Relaxed structures from a DFT study of Ta(N(CH3)2)4 adsorbed on Si-terminated TaSi2(10-12)

They can include metastable forms and reference structures, such as a clean host or a free molecule. Learned potentials proposed many of the starting structures, and made any amorphous part.

A slab (C8H24N4Si80Ta37), relaxed in rev-vdW-DF2 with the first 60 atoms held:
153
Lattice="14.3049 0 0 -1.4219 14.2341 0 0 0 25" pbc="T T F"
Si 10.787 1.638 6
Si 6.519 2.264 6.038
Si -0.297 5.197 6
Si 9.74 5.822 6.038
Si 2.923 8.755 6
Si 12.961 9.381 6.038
Si 6.144 12.314 6
Si 1.877 12.939 6.038
Si 13.721 0.529 6.488
Si 2.636 4.087 6.488
Si 5.857 7.646 6.488
Si 9.078 11.204 6.488
Ta 8.317 0.564 6.88
Si 4.068 1.101 6.86
Ta 11.538 4.123 6.88
Si 7.289 4.66 6.86
Ta 0.454 7.681 6.88
Si 10.509 8.218 6.86
Ta 3.675 11.24 6.88
Si -0.575 11.777 6.86
Ta 0.257 3.004 7.31
Ta 3.478 6.563 7.31
Ta 6.698 10.121 7.31
Ta 9.919 13.68 7.31
Ta 1.67 0.107 7.74
Ta 4.891 3.665 7.74
Ta 8.112 7.224 7.74
Ta 11.332 10.782 7.74
Si 9.069 3.049 7.759
Si 12.289 6.607 7.759
Si 1.205 10.166 7.759
Si 4.426 13.724 7.759
Si 12.182 1.921 8.132
Si 1.098 5.48 8.132
Si 4.319 9.038 8.132
Si 7.539 12.597 8.132
Si 6.761 2.045 8.581
Si 2.493 2.671 8.62
Si 9.981 5.604 8.581
Si 5.714 6.229 8.62
Si 13.202 9.162 8.581
Si 8.935 9.788 8.62
Si 2.118 12.721 8.581
Si 12.156 13.346 8.62
Si 9.695 0.936 9.069
Si 12.915 4.494 9.069
Si 1.831 8.053 9.069
Si 5.052 11.611 9.069
Si 0.042 1.508 9.442
Si 3.263 5.067 9.442
Si 6.483 8.625 9.442
Si 9.704 12.184 9.442
Ta 4.291 0.971 9.461
Ta 7.512 4.53 9.461
Ta 10.733 8.088 9.461
Ta -0.351 11.647 9.461
Ta 10.536 3.411 9.891
Ta -0.548 6.97 9.891
Ta 2.672 10.528 9.891
Ta 5.893 14.087 9.891
Ta 11.947 0.517 10.295
Si 5.05 3.436 10.314
Ta 0.861 4.071 10.287
Si 8.267 7.001 10.311
Ta 4.088 7.629 10.299
Si 11.486 10.567 10.307
Ta 7.31 11.18 10.29
Si 0.396 14.126 10.337
Si 8.184 2.324 10.686
Si 11.396 5.888 10.692
Si 0.322 9.437 10.689
Si 3.543 12.996 10.707
Si 2.687 2.442 11.235
Si 12.769 3.08 11.156
Si 1.693 6.636 11.166
Si 4.921 10.185 11.163
Si 8.14 13.752 11.173
Si 5.923 6.008 11.252
Si 9.145 9.576 11.27
Si 12.353 13.159 11.315
Si 5.648 1.342 11.729
Si 8.865 4.916 11.709
Si 12.089 8.478 11.705
Si 1.032 12.027 11.653
Ta 0.282 1.427 12.009
Ta 3.497 4.962 12.025
Ta 6.731 8.517 12.018
Ta 9.954 12.086 12.035
Si 10.399 1.922 12.208
Si 13.615 5.49 12.208
Si 2.548 9.022 12.212
Si 5.766 12.586 12.211
Ta 6.543 3.779 12.389
Ta 9.762 7.345 12.385
Ta 12.991 10.899 12.359
Ta 3.328 0.21 12.467
Ta 7.928 0.923 12.804
Ta 11.128 4.483 12.834
Ta 0.045 8.03 12.83
Ta 3.266 11.562 12.813
Si 12.199 0.283 12.933
Si 1.103 3.839 12.911
Si 4.364 7.365 12.942
Si 7.551 10.941 12.931
Si 4.152 2.686 13.18
Si 7.367 6.221 13.241
Si 10.625 9.787 13.236
Si -0.358 13.434 13.381
Si 12.765 2.673 13.554
Si 8.876 3.306 13.611
Si 1.693 6.224 13.57
Si 12.084 6.884 13.619
Si 4.901 9.734 13.555
Si 0.981 10.453 13.551
Si 8.111 13.317 13.58
Si 4.189 13.911 13.71
H 2.019 2.503 15.086
H 0.339 1.298 15.266
N -0.536 13.473 15.264
H 12.184 12.057 15.441
Ta 1.823 13.819 15.353
H 13.317 0.178 15.649
H 5.408 2.046 15.569
H 3.163 10.739 15.629
H -0.484 11.37 15.646
N 4.096 14.148 15.582
C 0.09 0.37 15.79
H 7.052 1.384 15.766
H 4.749 12.136 15.845
C -1.115 12.241 15.858
C 5.991 1.243 16.038
C 2.425 2.513 16.105
H 3.214 3.29 16.146
H 5.983 13.373 16.189
C 4.911 13.127 16.284
N 2.97 1.211 16.476
C 2.562 10.893 16.53
N 1.947 12.213 16.545
H 1.786 10.101 16.551
H 1.62 2.812 16.804
H 0.29 0.498 16.868
H -1.213 12.364 16.947
H 5.904 1.315 17.132
H 3.207 10.757 17.421
H 4.643 13.103 17.354
C 3.398 1.258 17.874
C 1.298 12.389 17.85
H 0.682 13.296 17.891
H 4.007 0.387 18.148
H 4.002 2.165 18.057
H 0.635 11.529 18.058
H 2.525 1.302 18.553
H 2.045 12.434 18.665

A slab (C8H24N4Si80Ta37), relaxed in rev-vdW-DF2 with the first 60 atoms held:
153
Lattice="14.3049 0 0 -1.4219 14.2341 0 0 0 25" pbc="T T F"
Si 10.787 1.638 6
Si 6.519 2.264 6.038
Si -0.297 5.197 6
Si 9.74 5.822 6.038
Si 2.923 8.755 6
Si 12.961 9.381 6.038
Si 6.144 12.314 6
Si 1.877 12.939 6.038
Si 13.721 0.529 6.488
Si 2.636 4.087 6.488
Si 5.857 7.646 6.488
Si 9.078 11.204 6.488
Ta 8.317 0.564 6.88
Si 4.068 1.101 6.86
Ta 11.538 4.123 6.88
Si 7.289 4.66 6.86
Ta 0.454 7.681 6.88
Si 10.509 8.218 6.86
Ta 3.675 11.24 6.88
Si -0.575 11.777 6.86
Ta 0.257 3.004 7.31
Ta 3.478 6.563 7.31
Ta 6.698 10.121 7.31
Ta 9.919 13.68 7.31
Ta 1.67 0.107 7.74
Ta 4.891 3.665 7.74
Ta 8.112 7.224 7.74
Ta 11.332 10.782 7.74
Si 9.069 3.049 7.759
Si 12.289 6.607 7.759
Si 1.205 10.166 7.759
Si 4.426 13.724 7.759
Si 12.182 1.921 8.132
Si 1.098 5.48 8.132
Si 4.319 9.038 8.132
Si 7.539 12.597 8.132
Si 6.761 2.045 8.581
Si 2.493 2.671 8.62
Si 9.981 5.604 8.581
Si 5.714 6.229 8.62
Si 13.202 9.162 8.581
Si 8.935 9.788 8.62
Si 2.118 12.721 8.581
Si 12.156 13.346 8.62
Si 9.695 0.936 9.069
Si 12.915 4.494 9.069
Si 1.831 8.053 9.069
Si 5.052 11.611 9.069
Si 0.042 1.508 9.442
Si 3.263 5.067 9.442
Si 6.483 8.625 9.442
Si 9.704 12.184 9.442
Ta 4.291 0.971 9.461
Ta 7.512 4.53 9.461
Ta 10.733 8.088 9.461
Ta -0.351 11.647 9.461
Ta 10.536 3.411 9.891
Ta -0.548 6.97 9.891
Ta 2.672 10.528 9.891
Ta 5.893 14.087 9.891
Ta 11.95 0.506 10.286
Si 5.047 3.449 10.309
Ta 0.867 4.077 10.299
Si 8.271 7 10.314
Ta 4.085 7.632 10.298
Si 11.481 10.564 10.319
Ta 7.311 11.2 10.305
Si 0.402 14.117 10.313
Si 8.196 2.323 10.704
Si 11.404 5.879 10.696
Si 0.313 9.447 10.698
Si 3.536 13.002 10.695
Si 12.779 3.07 11.146
Si 1.693 6.644 11.173
Si 9.156 9.565 11.241
Si 4.915 10.198 11.168
Si 8.149 13.783 11.17
Si 2.695 2.455 11.251
Si 5.912 6.014 11.256
Si 12.361 13.128 11.261
Si 5.659 1.372 11.703
Si 8.87 4.932 11.7
Si 12.087 8.477 11.716
Si 1.005 12.039 11.717
Ta 0.282 1.407 12.035
Ta 3.499 4.965 12.026
Ta 6.721 8.515 12.021
Ta 9.928 12.086 12.036
Si 10.414 1.936 12.214
Si 13.63 5.482 12.214
Si 2.54 9.041 12.204
Si 5.78 12.564 12.213
Ta 3.329 0.234 12.38
Ta 6.552 3.785 12.37
Ta 9.763 7.344 12.394
Ta 12.982 10.905 12.392
Ta 11.127 4.479 12.828
Ta 0.047 8.034 12.839
Ta 3.272 11.582 12.836
Si 12.207 0.291 12.889
Ta 7.947 0.923 12.873
Si 1.134 3.837 12.937
Si 4.354 7.358 12.942
Si 7.601 10.883 12.898
Si 4.143 2.665 13.232
Si 7.375 6.213 13.232
Si 10.587 9.781 13.249
Si -0.494 13.341 13.245
Si 12.877 2.778 13.538
Si 1.668 6.207 13.579
Si 12.091 6.864 13.615
Si 4.859 9.716 13.562
Si 1.005 10.428 13.616
Si 4.243 13.961 13.552
Si 7.997 13.198 13.672
Si 8.796 3.298 13.777
H 12.104 0.638 15.321
H 5.809 12.505 15.458
N 7.886 13.007 15.545
Ta 8.773 1.058 15.628
H 6.474 3.43 15.55
H 6.914 11.108 15.619
H 5.597 1.535 15.706
N 8.6 3.366 15.68
H 10.003 12.902 15.761
C 6.735 12.153 15.932
H 10.648 3.829 16.033
H 7.233 4.972 15.989
H 9.554 5.239 15.988
H 9.152 11.365 16.004
C 7.289 3.879 16.134
C 9.099 12.453 16.185
C 11.939 1.076 16.314
C 9.652 4.191 16.319
H 12.48 2.042 16.351
N 10.526 1.266 16.577
H 5.24 0.089 16.677
C 5.805 1.04 16.66
N 7.233 0.788 16.84
H 6.611 12.169 17.026
H 12.398 0.409 17.069
H 7.147 3.646 17.203
H 9.076 12.63 17.273
H 9.546 4.164 17.416
H 5.425 1.678 17.481
C 10.367 1.663 17.98
C 7.463 0.237 18.175
H 9.343 1.993 18.205
H 11.041 2.506 18.214
H 7.068 14.101 18.298
H 5.357 13.622 18.352
H 10.626 0.829 18.661
H 7.268 0.993 18.959

A slab (C8H24N4Si80Ta37), relaxed in rev-vdW-DF2 with the first 60 atoms held:
153
Lattice="14.3049 0 0 -1.4219 14.2341 0 0 0 25" pbc="T T F"
Si 10.787 1.638 6
Si 6.519 2.264 6.038
Si -0.297 5.197 6
Si 9.74 5.822 6.038
Si 2.923 8.755 6
Si 12.961 9.381 6.038
Si 6.144 12.314 6
Si 1.877 12.939 6.038
Si 13.721 0.529 6.488
Si 2.636 4.087 6.488
Si 5.857 7.646 6.488
Si 9.078 11.204 6.488
Ta 8.317 0.564 6.88
Si 4.068 1.101 6.86
Ta 11.538 4.123 6.88
Si 7.289 4.66 6.86
Ta 0.454 7.681 6.88
Si 10.509 8.218 6.86
Ta 3.675 11.24 6.88
Si -0.575 11.777 6.86
Ta 0.257 3.004 7.31
Ta 3.478 6.563 7.31
Ta 6.698 10.121 7.31
Ta 9.919 13.68 7.31
Ta 1.67 0.107 7.74
Ta 4.891 3.665 7.74
Ta 8.112 7.224 7.74
Ta 11.332 10.782 7.74
Si 9.069 3.049 7.759
Si 12.289 6.607 7.759
Si 1.205 10.166 7.759
Si 4.426 13.724 7.759
Si 12.182 1.921 8.132
Si 1.098 5.48 8.132
Si 4.319 9.038 8.132
Si 7.539 12.597 8.132
Si 6.761 2.045 8.581
Si 2.493 2.671 8.62
Si 9.981 5.604 8.581
Si 5.714 6.229 8.62
Si 13.202 9.162 8.581
Si 8.935 9.788 8.62
Si 2.118 12.721 8.581
Si 12.156 13.346 8.62
Si 9.695 0.936 9.069
Si 12.915 4.494 9.069
Si 1.831 8.053 9.069
Si 5.052 11.611 9.069
Si 0.042 1.508 9.442
Si 3.263 5.067 9.442
Si 6.483 8.625 9.442
Si 9.704 12.184 9.442
Ta 4.291 0.971 9.461
Ta 7.512 4.53 9.461
Ta 10.733 8.088 9.461
Ta -0.351 11.647 9.461
Ta 10.536 3.411 9.891
Ta -0.548 6.97 9.891
Ta 2.672 10.528 9.891
Ta 5.893 14.087 9.891
Ta 11.95 0.517 10.298
Si 5.051 3.442 10.316
Ta 0.866 4.075 10.303
Si 8.268 7.001 10.313
Ta 4.092 7.63 10.304
Si 11.492 10.559 10.312
Ta 7.312 11.187 10.294
Si 0.411 14.119 10.314
Si 8.184 2.322 10.691
Si 11.399 5.886 10.697
Si 0.327 9.446 10.702
Si 3.547 13.004 10.706
Si 4.919 10.188 11.129
Si 12.778 3.085 11.173
Si 1.696 6.64 11.179
Si 12.352 13.126 11.246
Si 8.135 13.747 11.158
Si 2.701 2.458 11.251
Si 5.926 6.016 11.258
Si 9.139 9.576 11.271
Si 5.651 1.37 11.713
Si 8.867 4.92 11.718
Si 12.089 8.478 11.706
Si 1.019 12.043 11.672
Ta 0.28 1.405 12.019
Ta 3.51 4.969 12.02
Ta 6.725 8.527 12.025
Ta 9.947 12.08 12.03
Si 10.406 1.926 12.211
Si 13.623 5.478 12.21
Si 2.507 9.052 12.245
Si 5.742 12.622 12.229
Ta 3.339 0.233 12.394
Ta 6.544 3.789 12.395
Ta 9.763 7.346 12.386
Ta 13.005 10.905 12.383
Ta 7.92 0.933 12.819
Ta 11.134 4.474 12.841
Ta 0.038 8.018 12.812
Si 12.219 0.274 12.932
Si 1.15 3.79 12.949
Si 4.325 7.399 12.946
Si 7.541 10.997 12.927
Ta 3.254 11.615 12.866
Si 4.158 2.668 13.23
Si 7.368 6.232 13.244
Si 10.618 9.781 13.238
Si -0.476 13.319 13.197
Si 4.937 9.806 13.499
Si 12.764 2.651 13.575
Si 8.873 3.307 13.62
Si 1.626 6.151 13.573
Si 12.088 6.873 13.617
Si 8.219 13.419 13.557
Si 0.973 10.447 13.736
Si 4.201 13.919 13.776
H 2.639 0.846 15.052
H 2.364 8.832 15.642
Ta 2.675 12.118 15.61
H 5.851 12.335 15.552
N 1.028 10.497 15.653
N 4.274 13.764 15.685
H 13.265 10.028 15.837
H 1.127 0.379 15.86
H 4.405 9.348 15.919
H -0.658 11.77 15.903
H 6.384 14.013 15.863
C 2.223 0.473 15.998
H 4.567 1.306 16.01
H 0.672 8.421 15.998
C 5.609 13.262 16.09
C 1.461 9.175 16.164
C -0.316 10.775 16.21
H 6.318 1.483 16.252
C 5.459 0.805 16.398
N 1.387 13.432 16.383
H 2.403 1.236 16.782
C 4.526 9.857 16.881
N 3.736 11.082 16.95
H 5.602 10.081 17.015
H 1.671 9.244 17.245
H 5.62 13.065 17.173
H -0.287 10.711 17.31
H 5.335 0.622 17.479
H 4.226 9.154 17.681
C 0.987 13.138 17.761
H -0.112 13.206 17.86
H 1.281 12.127 18.072
C 3.82 11.615 18.309
H 3.456 12.65 18.368
H 1.431 13.866 18.467
H 4.869 11.614 18.656
H 3.239 10.999 19.022

A slab (C8H24N4Si80Ta37), relaxed in rev-vdW-DF2 with the first 60 atoms held:
153
Lattice="14.3049 0 0 -1.4219 14.2341 0 0 0 25" pbc="T T F"
Si 10.787 1.638 6
Si 6.519 2.264 6.038
Si -0.297 5.197 6
Si 9.74 5.822 6.038
Si 2.923 8.755 6
Si 12.961 9.381 6.038
Si 6.144 12.314 6
Si 1.877 12.939 6.038
Si 13.721 0.529 6.488
Si 2.636 4.087 6.488
Si 5.857 7.646 6.488
Si 9.078 11.204 6.488
Ta 8.317 0.564 6.88
Si 4.068 1.101 6.86
Ta 11.538 4.123 6.88
Si 7.289 4.66 6.86
Ta 0.454 7.681 6.88
Si 10.509 8.218 6.86
Ta 3.675 11.24 6.88
Si -0.575 11.777 6.86
Ta 0.257 3.004 7.31
Ta 3.478 6.563 7.31
Ta 6.698 10.121 7.31
Ta 9.919 13.68 7.31
Ta 1.67 0.107 7.74
Ta 4.891 3.665 7.74
Ta 8.112 7.224 7.74
Ta 11.332 10.782 7.74
Si 9.069 3.049 7.759
Si 12.289 6.607 7.759
Si 1.205 10.166 7.759
Si 4.426 13.724 7.759
Si 12.182 1.921 8.132
Si 1.098 5.48 8.132
Si 4.319 9.038 8.132
Si 7.539 12.597 8.132
Si 6.761 2.045 8.581
Si 2.493 2.671 8.62
Si 9.981 5.604 8.581
Si 5.714 6.229 8.62
Si 13.202 9.162 8.581
Si 8.935 9.788 8.62
Si 2.118 12.721 8.581
Si 12.156 13.346 8.62
Si 9.695 0.936 9.069
Si 12.915 4.494 9.069
Si 1.831 8.053 9.069
Si 5.052 11.611 9.069
Si 0.042 1.508 9.442
Si 3.263 5.067 9.442
Si 6.483 8.625 9.442
Si 9.704 12.184 9.442
Ta 4.291 0.971 9.461
Ta 7.512 4.53 9.461
Ta 10.733 8.088 9.461
Ta -0.351 11.647 9.461
Ta 10.536 3.411 9.891
Ta -0.548 6.97 9.891
Ta 2.672 10.528 9.891
Ta 5.893 14.087 9.891
Ta 11.954 0.525 10.296
Si 5.041 3.448 10.307
Ta 0.864 4.07 10.297
Si 8.257 7.001 10.301
Ta 4.086 7.637 10.297
Si 11.494 10.575 10.324
Ta 7.318 11.2 10.344
Si 0.406 14.121 10.305
Si 8.172 2.341 10.664
Si 11.408 5.875 10.681
Si 0.325 9.439 10.685
Si 3.547 13 10.691
Si 8.146 13.733 11.134
Si 2.695 2.456 11.249
Si 12.783 3.07 11.155
Si 1.694 6.643 11.172
Si 4.917 10.212 11.158
Si 5.913 6.013 11.264
Si 9.123 9.574 11.306
Si 12.33 13.123 11.274
Si 5.631 1.374 11.695
Si 8.861 4.905 11.713
Si 12.119 8.452 11.685
Si 1.034 12.035 11.681
Ta 0.278 1.401 12.032
Ta 3.498 4.966 12.025
Ta 6.717 8.512 12.016
Si 10.382 1.943 12.173
Si 13.641 5.471 12.186
Si 2.549 9.038 12.203
Ta 9.926 12.068 12.19
Si 5.758 12.598 12.248
Ta 9.771 7.317 12.332
Ta 3.323 0.232 12.374
Ta 6.538 3.786 12.379
Ta 13.026 10.895 12.352
Ta 7.912 0.948 12.749
Ta 11.127 4.465 12.819
Ta 0.051 8.029 12.828
Ta 3.272 11.6 12.83
Si 12.18 0.363 12.91
Si 1.13 3.825 12.941
Si 4.355 7.373 12.941
Si 7.493 10.98 13.02
Si 4.146 2.671 13.23
Si 7.396 6.225 13.231
Si -0.443 13.32 13.189
Si 10.721 9.803 13.317
Si 4.887 9.758 13.541
Si 12.838 2.739 13.571
Si 8.865 3.297 13.625
Si 1.667 6.194 13.575
Si 12.097 6.823 13.559
Si 1.019 10.431 13.597
Si 4.223 14.017 13.596
Si 8.373 13.71 13.652
H 11.798 13.7 15.027
H 7.308 9.068 15.088
N 10.729 9.642 15.194
Ta 9.483 11.587 15.205
H 9.195 8.155 15.252
H 12.612 10.638 15.386
H 12.682 8.861 15.514
N 8.36 13.476 15.547
H 6.436 12.542 15.551
H 7.832 0.083 15.751
H 11.393 0.62 15.811
H 10.794 7.594 15.778
C 10.099 8.449 15.801
C 12.09 9.754 15.775
C 11.946 13.31 16.043
C 6.952 13.393 16.014
H 9.774 1.299 16.091
C 7.191 9.51 16.084
H 12.955 12.855 16.079
C 10.404 0.403 16.227
H 6.152 9.883 16.177
N 8.14 10.589 16.305
N 10.926 12.334 16.393
H 11.938 14.164 16.748
H 7.324 8.71 16.838
H 9.838 8.665 16.85
H 12.019 9.817 16.871
H 6.941 13.283 17.109
H 10.5 0.194 17.306
C 8.044 10.995 17.71
C 11.091 11.977 17.8
H 8.569 11.937 17.909
H 6.984 11.14 17.986
H 12.162 11.821 18.025
H 10.56 11.055 18.063
H 8.455 10.215 18.381
H 10.734 12.789 18.464
